Relaxed structures: amorphous Ge35As15Sb5Te45

A learned potential made each cell by melting and quenching, and DFT then relaxed it at 0 K.

A cell of the glass, with its volume free (15 As, 35 Ge, 5 Sb and 45 Te atoms), relaxed in r2SCAN+rVV10:
100
Lattice="14.4696 0 0 0 14.4696 0 0 0 14.4696" pbc="T T T"
Ge 11.786 2.614 0.054
Ge 2.053 8.863 0.185
Te 5.526 3.088 0.487
Ge 9.101 5.872 0.501
Te 3.764 6.889 0.617
Ge 2.085 13.747 0.589
Te 6.512 11.801 1.011
Te 0.145 5.414 1.116
Te 8.599 8.627 1.344
Ge 1.762 3.274 1.635
Te 14.148 13.407 1.9
Te 9.66 14.426 1.955
Ge 9.361 11.657 2.13
Te 12.121 4.915 2.283
As 0.638 8.654 2.261
Te 3.351 11.328 2.71
Te 3.291 0.671 2.836
Ge 14.318 10.921 2.835
Sb 6.144 14.272 2.804
Te 8.554 5.452 3.02
Ge 4.883 7.676 2.96
Te 11.807 10.219 3.228
Te 14.227 2.289 3.264
Ge 9.088 2.792 3.426
As 2.666 8.928 3.664
Te 4.536 5.161 3.93
As 6.732 10.024 4.082
Ge 0.954 14.454 4.124
Sb 1.7 5.994 4.514
Ge 5.346 12.102 4.48
Te 6.758 2.15 4.583
Te 8.844 11.427 4.853
As 0.297 11.632 5.162
Te 13.241 6.54 5.288
Ge 0.662 3.669 5.372
Te 10.746 3.044 5.638
Ge 12.373 11.216 5.583
Ge 6.341 5.79 5.876
Ge 1.81 9.858 5.894
Te 9.845 7.996 6.044
Te 5.761 8.521 6.045
Te 11.488 13.668 6.034
Te 2.585 2.095 6.291
Ge 7.166 13.023 6.34
Ge 0.05 0.78 6.515
Te 3.555 11.796 6.622
Ge 13.247 4.278 6.995
Ge 2.246 6.391 7.139
As 8.269 0.673 7.157
Ge 11.534 9.598 7.231
Ge 13.412 7.99 7.471
Te 5.635 0.916 7.609
As 9.244 3.89 7.6
Te 4.662 5.837 7.996
Ge 9.987 6.248 8.015
As 1.336 8.552 7.974
Te 0.491 13.17 8.11
Te 7.486 11.518 8.457
Ge 3.222 3.269 8.729
Sb 4.954 10.243 8.673
Ge 11.096 13.327 8.666
Te 0.949 4.824 8.85
Te 12.227 6.545 9.386
Te 7.898 7.131 9.352
As 9.179 0.249 9.475
Te 12.9 2.124 9.472
Ge 10.271 2.54 9.518
Sb 10.673 10.742 9.476
Ge 4.918 0.057 10.03
As 13.155 13.902 9.963
Te 13.421 10.68 10.181
Te 2.365 0.941 10.31
Te 6.678 3.391 10.646
Te 4.448 12.1 10.836
Te 4.733 7.997 11.221
As 2.562 9.493 11.349
Ge 9.927 4.053 11.613
Ge 8.945 6.408 11.596
As 6.52 0.984 11.719
Te 3.192 4.844 12.018
Te 7.674 10.581 12.043
As 10.715 8.046 12.059
Te 11.283 0.621 12.432
Ge 2.929 2.277 12.474
Te 0.783 7.807 12.499
Te 12.46 4.508 12.566
Ge 5.71 4.592 12.786
Ge 13.418 9.894 12.764
Te 0.774 11.974 12.963
As 7.369 12.897 13.284
As 7.198 6.512 13.365
As 4.794 1.067 13.52
Ge 3.136 10.838 13.459
Ge 9.513 9.538 13.566
Ge 5.806 8.718 13.653
Ge 9.729 13.625 13.916
Te 0.881 1.643 14.019
Te 9.137 3.166 13.989
Te 11.233 11.475 14.015
Sb 11.671 6.708 14.264

A cell of the glass, with its volume free (15 As, 35 Ge, 5 Sb and 45 Te atoms), relaxed in r2SCAN+rVV10:
100
Lattice="14.5475 0 0 0 14.5475 0 0 0 14.5475" pbc="T T T"
Te 0.064 9.179 0.081
Te 13.288 13.406 0.12
Sb 10.574 7.212 0.174
Te 6.638 1.409 0.483
Te 13.655 2.612 0.458
As 2.103 4.813 0.679
Ge 4.095 6.177 1.157
Sb 9.05 2.819 1.35
As 3.294 8.515 1.408
Ge 5.847 11.337 1.367
Te 10.453 0.353 1.551
Ge 14.044 11.284 1.578
Te 8.404 11.486 1.605
Ge 2.968 2.712 1.679
As 11.614 10.813 2.018
Te 1.949 12.133 2.093
As 5.39 9.199 2.52
Ge 8.046 13.992 2.629
Te 11.453 8.292 2.657
Te 11.464 4.575 2.846
Te 0.674 5.649 2.758
Te 7.715 6.37 3.032
Te 1.24 1.604 3.227
Te 4.967 13.074 3.203
Ge 5.256 5.529 3.251
Te 4.949 2.955 3.384
Ge 12.257 1.18 3.476
Ge 2.235 7.684 3.519
Ge 4.444 10.649 4.307
Ge 11.307 11.723 4.298
Ge 9.367 4.836 4.39
Te 0.437 9.202 4.611
Ge 2.07 11.301 4.587
Te 13.289 13.371 4.586
Te 8.318 2.461 4.817
Ge 1.675 3.797 4.755
Te 9.172 13.162 5.01
Ge 12.668 5.773 5.057
Te 4.049 6.778 5.212
Ge 10.483 0.942 5.277
As 11.191 9.729 5.745
Te 13.699 3.302 5.843
Te 8.535 9.511 5.911
Ge 2.251 13.415 6.152
Te 6.165 0.233 6.306
Te 10.387 5.817 6.529
As 5.613 10.605 6.472
Ge 4.59 12.819 7.118
Te 3.679 9.212 7.574
Te 11.628 0.697 7.684
Te 3.643 3.014 7.747
Sb 11.864 11.143 7.893
Ge 2.029 0.589 8.329
As 8.561 2.917 8.319
Te 0.896 12.345 8.257
Ge 14.136 3.882 8.368
Te 1.232 6.004 8.361
Te 5.682 6.158 8.647
Ge 8.662 9.82 8.555
Te 9.318 12.399 8.56
As 7.249 0.808 8.661
Te 10.934 8.856 9.343
Ge 2.931 11.047 9.264
Te 11.938 4.766 9.436
Ge 5.086 1.68 9.471
Ge 0.21 1.829 9.648
Ge 10.7 2.262 9.623
As 4.777 12.629 9.594
Ge 3.442 4.934 9.715
Ge 7.333 4.468 9.811
Te 6.623 9.558 10.224
As 3.493 0.025 10.346
Te 14.153 9.146 10.357
As 12.624 13.235 10.443
Te 8.867 6.247 10.934
As 12.934 1.063 11.143
Ge 0.435 6.496 11.065
Ge 10.255 12.711 11.059
Ge 1.996 9.892 11.205
As 5.978 2.951 11.355
Te 1.086 3.379 11.593
Ge 6.368 7.085 11.772
Te 9.569 0.533 11.986
Te 2.87 7.55 11.961
Sb 6.789 0.445 12.399
Ge 13.553 12.148 12.449
Te 1.629 12.124 12.519
Ge 7.489 10.514 12.602
Sb 12.408 3.786 12.728
As 10.674 8.982 12.686
Ge 12.994 9.761 12.707
Ge 4.004 3.755 12.761
As 9.797 11.32 13.076
Ge 0.496 1.147 13.211
Te 9.56 3.637 13.253
Te 5.319 11.881 13.361
Te 13.101 6.372 13.658
Te 3.344 1.213 14.123
Te 5.942 5.182 14.145
Te 7.347 8.389 14.068

A cell of the glass, with its volume free (15 As, 35 Ge, 5 Sb and 45 Te atoms), relaxed in r2SCAN+rVV10:
100
Lattice="14.61 0 0 0 14.61 0 0 0 14.61" pbc="T T T"
Te 6.832 3.06 0.069
Ge 4.225 3.002 0.195
Te 9.863 5.856 0.207
Te 6.445 8.522 0.334
Ge 3.806 0.57 0.613
As 10.094 8.828 0.61
Te 2.864 6.6 0.895
As 14.253 4.098 1.213
As 12.418 8.203 1.271
Te 10.342 11.467 1.289
Ge 10.283 3.084 1.426
Te 12.717 0.228 1.567
As 14.589 11.669 1.621
As 1.43 9.628 1.69
Te 1.596 0.336 1.991
Ge 5.359 5.849 1.962
Te 5.643 14.026 1.981
Te 9.22 0.572 2.065
As 3.393 11.168 2.065
Ge 8.034 6.26 2.276
Ge 12.53 10.475 2.309
As 12.583 2.714 2.414
Ge 5.212 9.515 2.476
Ge 1.292 2.815 2.636
Sb 6.865 1.981 2.827
Te 3.863 3.622 2.86
As 11.73 6.847 3.248
Te 7.139 10.958 3.515
Te 8.932 4.238 3.736
Te 9.438 8.105 3.724
Te 4.921 7.459 4.159
Te 0.892 8.908 4.336
Ge 2.273 6.444 4.57
Sb 10.104 14.527 4.811
Te 11.678 10.506 4.903
Ge 13.344 0.793 4.96
As 0.665 2.468 4.978
As 11.207 2.315 5.072
Ge 12.914 8.071 5.098
Te 13.858 4.643 5.254
Te 0.611 12.949 5.27
Te 7.552 0.762 5.667
Ge 7.915 5.981 5.902
Ge 6.404 10.546 5.991
Te 3.807 10.592 5.97
Te 3.99 0.036 6.259
Ge 13.329 11.743 6.622
Ge 7.376 8.403 6.884
Te 10.382 5.827 7.142
Ge 0.009 7.965 7.094
Ge 10.376 3.191 7.222
Te 3.085 6.421 7.174
As 7.551 12.267 7.334
Ge 13.36 0.707 7.489
Ge 2.246 13.005 7.469
Te 6.321 4.438 7.558
Ge 7.981 2.487 7.705
Ge 14.367 4.23 7.795
Ge 2.022 2.958 7.856
Te 11.696 13.331 7.941
Ge 5.713 13.788 7.987
Ge 3.169 9.056 8.111
Te 9.528 9.43 8.099
Te 13.84 10.09 8.534
As 13.743 6.365 8.827
Te 1.018 0.603 8.866
Te 12.324 2.689 8.969
Te 5.718 8.547 8.999
Ge 6.873 0.927 9.327
Ge 9.223 6.854 9.656
Sb 7.37 10.915 9.659
Te 4.55 12.435 9.974
Sb 1.428 6.688 10.196
Te 1.723 3.861 10.507
Te 4.957 1.973 10.765
Te 8.472 14.01 10.77
Te 9.029 4.242 10.929
Te 11.596 7.357 10.984
Te 10.65 11.154 11.483
Te 13.521 14.397 11.707
Te 4.648 6.006 11.912
Te 7.841 8.204 11.9
Ge 4.948 14.229 11.896
Ge 13.824 4.302 11.968
Ge 11.208 4.792 12.432
Te 2.988 9.88 12.571
Ge 10.268 8.864 12.707
Te 0.136 6.676 12.788
Ge 7.644 5.592 12.965
As 7.125 14.141 13.062
Te 10.526 2.116 13.417
Ge 2.7 4.714 13.396
Sb 11.81 12.766 13.444
As 3.051 13.73 13.361
Ge 4.218 7.888 13.649
Ge 12.988 1.281 13.705
Te 6.751 11.583 13.674
As 0.205 2.864 13.806
Te 13.938 10.929 13.808
Ge 4.097 11.631 14.222

A cell of the glass, with its volume free (15 As, 35 Ge, 5 Sb and 45 Te atoms), relaxed in r2SCAN+rVV10:
100
Lattice="14.6653 0 0 0 14.6653 0 0 0 14.6653" pbc="T T T"
As 13.378 13.493 0.125
As 9.977 5.735 0.281
Te 12.788 10.295 0.28
Ge 3.954 14.469 0.478
Te 1.824 1.455 1.004
Ge 2.803 6.916 0.991
Ge 6.251 7.752 0.99
Ge 10.028 8.099 1.02
As 0.767 8.305 0.964
Ge 8.044 14.54 1.085
Te 12.713 3.203 1.187
Te 6.161 4.757 2.148
Ge 12.182 8.546 2.126
Ge 5.722 14.202 2.284
Te 9.152 12.499 2.516
Te 9.004 1.925 2.649
Te 2.458 4.882 2.644
As 14.03 6.985 2.583
Te 12.837 14.271 2.608
Te 4.197 8.402 2.71
Sb 8.935 5.301 2.764
Ge 14.4 1.862 2.853
Te 8.209 8.235 2.913
Te 1.781 12.159 2.862
As 4.75 1.308 3.74
Ge 6.763 2.684 3.735
Te 5.674 11.93 3.67
As 11.424 10.042 3.885
Ge 4.507 5.987 4.112
Ge 14.223 12.569 4.14
Sb 0.646 8.74 4.224
Te 12.219 4.791 4.859
Ge 3.396 12.213 4.909
As 1.743 0.678 4.962
As 13.445 10.472 5.138
Te 8.987 13.328 5.194
As 1.477 3.101 5.322
As 10.596 8.328 5.429
As 5.455 0.274 5.857
Te 12.53 1.104 5.921
Ge 7.867 10.787 5.968
Ge 14.535 14.142 6.027
Te 7.307 3.63 6.116
Ge 12.464 6.95 6.312
Te 3.1 10.116 6.467
As 3.241 14.145 6.505
Ge 13.87 3.39 6.582
Te 6.816 7.832 6.629
Ge 11.241 12.573 6.577
Te 0.303 7.442 6.705
Ge 5.267 2.325 7.177
Te 3.168 4.008 7.162
Te 10.236 10.078 7.399
Ge 10.012 4.752 7.46
Te 6.565 11.821 8.146
Ge 5.264 9.381 8.166
Te 14.557 12.715 8.24
Te 9.805 13.886 8.555
Te 11.514 6.712 8.727
Sb 2.655 12.005 8.821
Ge 8.238 7.606 8.945
Te 11.207 2.803 9.061
Ge 13.557 4.2 9.196
Te 7.882 4.905 9.23
Te 0.384 1.872 9.443
Te 5.509 1.474 9.628
Te 1.877 6.21 9.726
Ge 8.877 11.589 9.821
Ge 12.085 14.4 10.115
Ge 2.174 3.607 10.167
Te 2.075 9.621 10.319
As 4.618 3.81 10.35
Te 5.951 7.977 10.575
Sb 10.121 4.519 11.134
Te 12.07 11.89 11.183
Te 4.721 12.521 11.275
Te 10.153 8.697 11.781
Te 1.357 14.215 11.895
Te 7.999 12.963 12.019
Te 13.183 4.604 12.163
Ge 11.208 0.861 12.348
Ge 2.057 6.471 12.328
Ge 4.303 9.756 12.321
Ge 0.527 10.54 12.445
Ge 7.715 8.188 12.497
Te 9.092 2.389 12.647
Te 1.67 3.915 12.96
Ge 10.275 12.351 13.037
Sb 4.612 3.879 13.089
Te 14.576 7.847 13.182
Ge 3.164 13.01 13.304
Ge 12.947 2.334 13.372
Te 7.75 5.739 13.533
As 4.057 7.118 13.528
Ge 0.069 0.697 13.843
Te 5.629 1.276 13.78
Ge 10.278 10.047 14.08
Te 6.773 9.987 14.187
Te 2.548 10.715 14.345
As 10.987 14.223 14.436

A cell of the glass, with its volume free (15 As, 35 Ge, 5 Sb and 45 Te atoms), relaxed in r2SCAN+rVV10:
100
Lattice="14.5719 0 0 0 14.5719 0 0 0 14.5719" pbc="T T T"
Te 6.28 11.044 0.045
Te 10.257 1.233 0.051
Te 10.262 10.593 0.176
Te 2.059 3.939 0.332
As 1.867 11.802 0.374
Ge 4.191 12.574 0.541
As 8.978 5.152 0.645
Te 0.225 7.49 0.75
Te 3.692 8.143 1.058
Ge 14.102 1.137 1.307
Ge 7.675 7.195 1.289
Te 12.215 7.706 1.82
Te 13.041 13.29 1.811
Te 2.035 0.959 2.034
Te 6.639 1.656 2.23
Ge 10.663 2.261 2.481
Ge 6.691 11.631 2.602
Te 8.976 12.957 2.603
Te 5.825 5.681 2.675
Te 13.196 3.063 2.784
As 9.771 4.508 2.886
Ge 9.272 8.88 2.859
Ge 0.882 12.744 3.085
Te 4.478 12.923 3.123
Ge 7.486 3.74 3.491
Ge 3.129 9.371 3.513
Te 0.391 10.011 3.475
Te 6.965 9.585 4.113
Ge 0.871 1.549 4.554
Te 2.475 6.975 4.581
Te 10.993 10.637 4.588
Te 9.466 7.029 4.937
Te 10.467 1.42 4.965
Ge 8.849 13.993 4.978
Ge 5.118 6.666 5.269
Te 14.134 13.777 5.337
As 13.524 7.345 5.441
Te 4.282 4.045 5.533
As 6.508 13.965 5.766
Ge 6.781 3.407 5.886
Te 3.221 0.732 6.013
Ge 11.4 8.398 5.988
As 0.004 9.503 6.056
Ge 9.582 12.074 6.337
Te 0.113 3.711 6.541
Te 3.843 10.329 6.674
Ge 2.065 8.31 6.952
As 7.119 11.805 6.967
As 7.5 5.415 7.07
Ge 6.92 1.353 7.218
Ge 1.644 13.304 7.173
As 9.929 4.977 7.49
Ge 13.104 5.778 7.466
Ge 13.216 1.577 7.727
Te 7.73 8.872 7.887
Sb 2.601 2.749 7.979
Te 9.255 0.878 8.219
Te 11.365 12.251 8.174
As 11.034 8.81 8.455
Ge 5.226 9.184 8.573
Te 4.197 6.78 9.049
Te 0.803 0.59 9.127
Ge 10.002 3.185 9.207
Te 14.452 11.263 9.156
Te 5.33 1.632 9.33
Ge 6.536 5.66 9.336
As 10.569 6.512 9.356
Te 0.131 6.729 9.411
Te 7.438 12.615 9.503
Ge 13.277 8.903 9.562
Te 3.748 12.707 9.833
Ge 8.29 7.317 9.931
Te 12.42 2.797 9.997
Ge 9.85 11.471 10.339
Ge 6.395 3.675 10.733
Sb 5.527 10.763 10.778
Te 1.3 3.789 11.04
Ge 1.711 11.49 10.991
Te 8.872 3.534 11.53
Te 10.3 13.849 11.571
Te 2.586 9.136 11.666
As 8.147 8.828 11.891
Te 12.855 9.129 12.196
As 2.821 0.303 12.38
Ge 14.34 6.753 12.605
Sb 2.834 5.558 12.659
Te 6.562 0.277 12.81
Ge 1.258 13.009 12.917
Te 5.036 3.714 12.963
Ge 1.326 2.144 13.108
Te 12.426 4.991 13.104
Ge 10.323 8.577 13.096
Te 6.783 7.008 13.225
Sb 13.189 13.408 13.4
As 13.526 1.54 13.526
Sb 8.809 13.187 13.945
Ge 1.952 9.429 14.248
As 4.357 0.343 14.302
Ge 7.685 2.419 14.369
Ge 10.894 6.528 14.45

A cell of the glass, with its volume free (15 As, 35 Ge, 5 Sb and 45 Te atoms), relaxed in r2SCAN+rVV10:
100
Lattice="14.5823 0 0 0 14.5823 0 0 0 14.5823" pbc="T T T"
Te 0.117 6.607 0.018
Te 11.152 4.627 0.099
As 3.933 8.961 0.123
Te 3.812 4.421 0.192
Te 0.126 2.509 0.326
Te 7.369 7.045 0.347
Ge 5.893 11.563 0.308
Te 10.563 0.446 0.357
Te 6.184 14.271 0.455
Te 8.464 11.416 1.037
As 11.212 6.976 1.29
Ge 2.831 12.881 1.258
Ge 2.512 7.107 1.385
Ge 14.475 10.739 1.367
Ge 3.54 2.19 1.557
Te 11.916 10.465 1.638
As 13.88 4.641 1.653
Ge 5.981 4.796 1.837
Ge 9.608 2.527 2.277
Te 0.475 13.149 2.337
Ge 9.028 6.896 2.353
Te 1.012 8.936 2.903
Sb 1.314 2.022 2.978
Te 4.462 11.794 3.024
Te 5.497 2.448 3.292
Te 12.108 2.404 3.373
As 12.423 6.647 3.437
Te 5.19 6.774 3.538
Te 1.19 4.749 3.574
Te 8.859 9.008 3.868
Te 8.787 4.791 3.992
Te 8.627 0.659 4.083
Ge 3.426 9.282 4.443
Ge 11.434 4.647 4.514
Ge 11.083 8.188 4.988
As 3.643 12.958 5.246
Ge 3.567 2.865 5.257
Ge 4.19 5.459 5.547
Te 13.032 9.878 5.642
Te 11.752 13.571 5.778
As 10.409 1.22 5.868
Ge 6.151 12.499 5.863
Te 2.213 7.285 6.102
Te 5.976 9.688 6.092
As 2.483 11.016 6.2
As 13.665 2.533 6.481
Sb 0.24 12.477 6.646
Te 5.533 1.631 6.776
As 12.018 4.352 6.973
As 13.552 6.307 7.209
Te 9.817 7.146 7.226
As 1.277 3.371 7.32
Te 5.967 5.845 7.438
Te 8.784 0.411 7.921
Ge 4.249 10.452 7.926
Te 9.721 11.031 7.916
Ge 12.176 10.046 8.125
Ge 12.133 13.619 8.426
Ge 2.967 8.213 8.508
Ge 8.097 8.916 8.606
Te 6.038 12.482 8.58
Te 2.112 13.914 8.594
Ge 11.989 7.575 8.694
Ge 0.479 5.179 8.843
Ge 4.792 0.29 9.019
Sb 12.922 1.56 8.998
Sb 4.512 4.03 9.012
As 13.722 11.783 9.003
Ge 1.024 1.71 9.115
Ge 7.939 2.703 9.546
As 2.716 5.997 9.57
Ge 9.917 13.252 9.598
Te 0.84 8.856 9.987
As 11.278 6.626 10.896
Te 6.718 0.685 11.019
Te 13.764 4.584 11.018
Te 8.871 7.813 10.972
Te 10.145 2.999 11.174
Te 6.149 4.689 11.216
Te 2.479 1.954 11.312
Ge 1.581 13.912 11.459
Ge 1.981 7.023 11.711
Te 3.874 12.181 11.848
Te 13.578 0.347 11.936
Te 12.766 8.416 12.132
Te 6.642 10.909 12.287
Te 10.887 11.67 12.258
Te 4.358 7.951 12.359
Ge 5.336 2.561 12.665
Ge 8.999 1.15 12.8
Ge 1.209 4.819 12.884
Ge 8.972 4.955 12.939
Ge 8.521 12.878 13.269
Te 0.357 10.771 13.366
Ge 8.477 9.28 13.7
Ge 11.035 9.477 13.852
Ge 2.866 11.094 14.026
Sb 12.577 13.256 13.961
Te 7.554 2.932 14.287
As 3.698 0.285 14.549
